Relaxed point defects in BaPdSe2O6 (C2/c)

Each is one defect in a periodic cell, named by the atoms that it adds and removes. Nearby atoms may have rearranged, and its site needn't be the most stable one. Unless it was free, the lattice is the bulk crystal's, which may come from another functional.

As in place of one Se atom (AsBa8O48Pd8Se15, charge -1), loosely relaxed in r2SCAN:
80
Lattice="-8.3318 -5.2129 -0.0192 -8.3318 5.2129 -0.0192 0.4026 0 -15.9251" pbc="T T T"
Pd -12.064 2.614 -15.947
Pd -7.91 5.192 -15.927
O -12.408 -1.058 -14.68
O -8.255 1.52 -14.667
O -8.246 -3.755 -14.631
O -4.007 -1.051 -14.649
As -6.771 -2.693 -14.517
Se -10.962 -0.081 -14.505
Se -2.601 -0.029 -14.472
Se -6.818 2.499 -14.512
O -7.646 -1.132 -14.393
O -11.703 1.474 -14.333
O -3.425 1.495 -14.327
O -7.573 4.039 -14.305
O -10.617 -0.352 -12.884
O -6.408 2.206 -12.906
O -6.481 -2.833 -12.795
O -2.275 -0.262 -12.839
Ba -7.975 -4.934 -12.028
Ba -12.201 -2.47 -11.985
Ba -3.929 -2.442 -11.992
Ba -7.976 0.013 -12.045
O -13.742 -0.33 -11.057
O -9.587 2.226 -11.079
O -9.636 -2.889 -11.029
O -5.41 -0.274 -11.028
O -8.448 4.074 -9.652
O -8.44 -1.128 -9.586
O -12.621 1.48 -9.605
O -4.257 1.488 -9.566
Se -9.231 2.53 -9.474
Se -9.243 -2.654 -9.416
Se -13.401 -0.06 -9.437
Se -5.065 -0.038 -9.405
O -7.831 -3.678 -9.27
O -11.974 -1.056 -9.237
O -3.658 -1.064 -9.23
O -7.799 1.543 -9.238
Pd -12.292 -2.596 -7.961
Pd -3.974 -2.604 -7.958
Pd -8.133 0.009 -7.965
Pd -8.149 5.196 -8.01
O -8.454 -1.537 -6.684
O -12.616 1.072 -6.688
O -4.283 1.074 -6.666
O -8.456 3.674 -6.704
Se -7.043 -2.562 -6.544
Se -11.193 0.068 -6.527
Se -2.865 0.06 -6.515
Se -7.034 2.671 -6.536
O -7.84 -4.092 -6.378
O -11.976 -1.466 -6.333
O -3.658 -1.471 -6.332
O -7.814 1.135 -6.334
O -6.655 -2.323 -4.926
O -10.813 0.332 -4.911
O -2.487 0.318 -4.899
O -6.647 2.948 -4.923
Ba -8.252 -0.209 -3.985
Ba -12.409 2.443 -3.986
Ba -4.087 2.427 -3.961
Ba -8.243 5.06 -3.982
O -9.867 -2.329 -3.059
O -5.682 0.303 -3.059
O -14.017 0.35 -3.075
O -9.852 2.966 -3.098
O -12.865 -1.457 -1.655
O -8.678 1.144 -1.695
O -8.648 -4.086 -1.623
O -4.482 -1.463 -1.624
Se -13.627 0.089 -1.458
Se -9.426 2.686 -1.488
Se -9.429 -2.555 -1.441
O -8.032 -1.516 -1.38
Se -5.284 0.058 -1.44
O -7.996 3.674 -1.359
O -12.191 1.077 -1.323
O -3.874 1.088 -1.315
Pd -8.339 -0.004 -0.051
Pd -12.507 -2.592 -0.039

As in place of one Se atom (AsBa8O48Pd8Se15, charge +1), loosely relaxed in r2SCAN:
80
Lattice="-8.3318 -5.2129 -0.0192 -8.3318 5.2129 -0.0192 0.4026 0 -15.9251" pbc="T T T"
Pd -12.002 -2.65 -15.951
Pd -4.209 -2.61 -15.739
O -7.9 -3.619 -14.893
O -12.379 -1.118 -14.681
O -8.238 1.57 -14.716
Se -11.05 0.003 -14.551
Se -6.792 2.551 -14.556
As -6.583 -2.576 -14.465
O -7.256 -0.99 -14.457
O -4.157 -1.014 -14.498
Se -2.619 -0.139 -14.495
O -7.536 4.111 -14.389
O -3.256 1.457 -14.317
O -11.987 1.451 -14.219
O -10.556 -0.291 -12.981
O -2.156 -0.378 -12.907
O -6.416 2.297 -12.941
O -6.277 -2.882 -12.842
Ba -7.918 -5.036 -11.984
Ba -12.171 -2.435 -11.972
Ba -7.972 0.152 -12.003
Ba -3.794 -2.393 -11.814
O -9.551 -2.9 -11.131
O -9.561 2.24 -11.054
O -13.738 -0.342 -11.024
O -5.413 -0.255 -11.021
O -8.416 -1.139 -9.64
O -12.639 1.47 -9.562
O -4.205 1.49 -9.579
O -8.41 4.065 -9.647
Se -9.218 -2.667 -9.495
Se -13.374 -0.089 -9.4
Se -5.061 -0.006 -9.395
Se -9.187 2.528 -9.441
O -7.813 -3.693 -9.313
O -11.923 -1.054 -9.254
O -7.764 1.525 -9.274
O -3.679 -1.067 -9.209
Pd -12.242 -2.59 -7.975
Pd -8.129 -0.014 -8.008
Pd -8.123 5.203 -8.02
Pd -4.003 -2.601 -7.925
O -8.484 -1.543 -6.727
O -12.637 1.079 -6.659
O -4.267 1.087 -6.684
O -8.417 3.668 -6.731
Se -7.064 -2.549 -6.558
Se -7.014 2.635 -6.551
Se -2.872 0.044 -6.521
Se -11.195 0.099 -6.502
O -7.84 -4.088 -6.391
O -11.953 -1.452 -6.351
O -7.831 1.117 -6.385
O -3.693 -1.467 -6.303
O -6.704 -2.294 -4.933
O -10.847 0.349 -4.874
O -2.486 0.32 -4.908
O -6.663 2.876 -4.924
Ba -8.284 4.977 -4.07
Ba -8.257 -0.16 -4.021
Ba -12.531 2.438 -3.966
Ba -4.051 2.437 -4.018
O -9.815 -2.297 -3.066
O -14.004 0.171 -3.118
O -5.684 0.347 -3.018
O -10.033 2.984 -3.011
O -8.511 -4.07 -1.731
O -12.727 -1.499 -1.633
O -8.968 1.092 -1.644
Se -9.362 -2.572 -1.477
O -4.798 -1.498 -1.455
Se -13.756 -0.115 -1.49
O -7.982 -1.491 -1.355
Se -5.355 0.155 -1.387
Se -9.619 2.682 -1.419
O -3.821 0.989 -1.265
O -8.129 3.588 -1.318
O -12.561 1.122 -1.127
Pd -16.535 0.001 -0.135
Pd -8.333 0.032 -0.075

As in place of one Se atom (AsBa8O48Pd8Se15, atomic moments summing to 0.9 μB), relaxed in r2SCAN:
80
Lattice="-8.3318 -5.2129 -0.0192 -8.3318 5.2129 -0.0192 0.4026 0 -15.9251" pbc="T T T"
Pd -3.99 -2.613 -15.829
O -8.081 -3.662 -14.771
O -12.373 -1.101 -14.678
O -8.247 1.556 -14.697
O -4.094 -1.037 -14.558
As -6.667 -2.63 -14.489
Se -2.608 -0.105 -14.484
Se -10.992 -0.038 -14.538
Se -6.807 2.54 -14.545
O -7.391 -1.035 -14.424
O -7.567 4.085 -14.353
O -11.847 1.456 -14.27
O -3.307 1.47 -14.314
O -10.55 -0.333 -12.949
O -2.195 -0.338 -12.877
O -6.405 2.268 -12.937
O -6.35 -2.871 -12.828
Ba -7.936 -4.991 -12.008
Ba -12.176 -2.447 -11.983
Ba -7.96 0.106 -12.021
Ba -3.838 -2.415 -11.885
O -9.578 -2.897 -11.096
O -9.57 2.226 -11.072
O -13.726 -0.327 -11.048
O -5.39 -0.242 -11.035
O -8.418 4.06 -9.659
O -8.408 -1.144 -9.626
O -12.632 1.482 -9.577
O -4.197 1.496 -9.574
Se -9.222 -2.665 -9.467
Se -9.203 2.524 -9.462
Se -13.381 -0.072 -9.422
Se -5.05 -0.004 -9.406
O -7.818 -3.697 -9.305
O -7.78 1.523 -9.266
O -3.671 -1.066 -9.218
O -11.937 -1.045 -9.247
Pd -12.254 -2.582 -7.968
Pd -8.131 -0.013 -7.994
Pd -8.133 5.193 -8.023
Pd -4 -2.596 -7.933
O -8.47 -1.548 -6.709
O -12.635 1.082 -6.664
O -4.272 1.092 -6.676
O -8.441 3.667 -6.723
Se -7.058 -2.565 -6.543
Se -2.876 0.05 -6.514
Se -11.199 0.095 -6.506
Se -7.035 2.643 -6.544
O -7.847 -4.099 -6.389
O -7.847 1.121 -6.367
O -3.701 -1.46 -6.306
O -11.965 -1.45 -6.339
O -6.703 -2.325 -4.914
O -10.841 0.349 -4.882
O -2.493 0.323 -4.9
O -6.676 2.895 -4.92
Ba -8.26 -0.178 -4.003
Ba -12.493 2.434 -3.965
Ba -4.077 2.436 -3.994
Ba -8.271 5.016 -4.029
O -9.844 -2.306 -3.068
O -14.02 0.225 -3.09
O -5.699 0.344 -3.024
O -9.971 2.996 -3.039
O -8.588 -4.072 -1.678
O -8.869 1.119 -1.671
O -12.783 -1.494 -1.638
Se -9.404 -2.557 -1.464
O -4.679 -1.493 -1.537
Se -13.7 -0.035 -1.463
O -8.011 -1.5 -1.362
Se -5.328 0.112 -1.402
Se -9.552 2.691 -1.443
O -3.836 1.02 -1.285
O -8.082 3.625 -1.325
O -12.385 1.098 -1.226
Pd -16.61 0 -0.08
Pd -8.333 0.025 -0.067
Pd -12.434 -2.636 -0.028
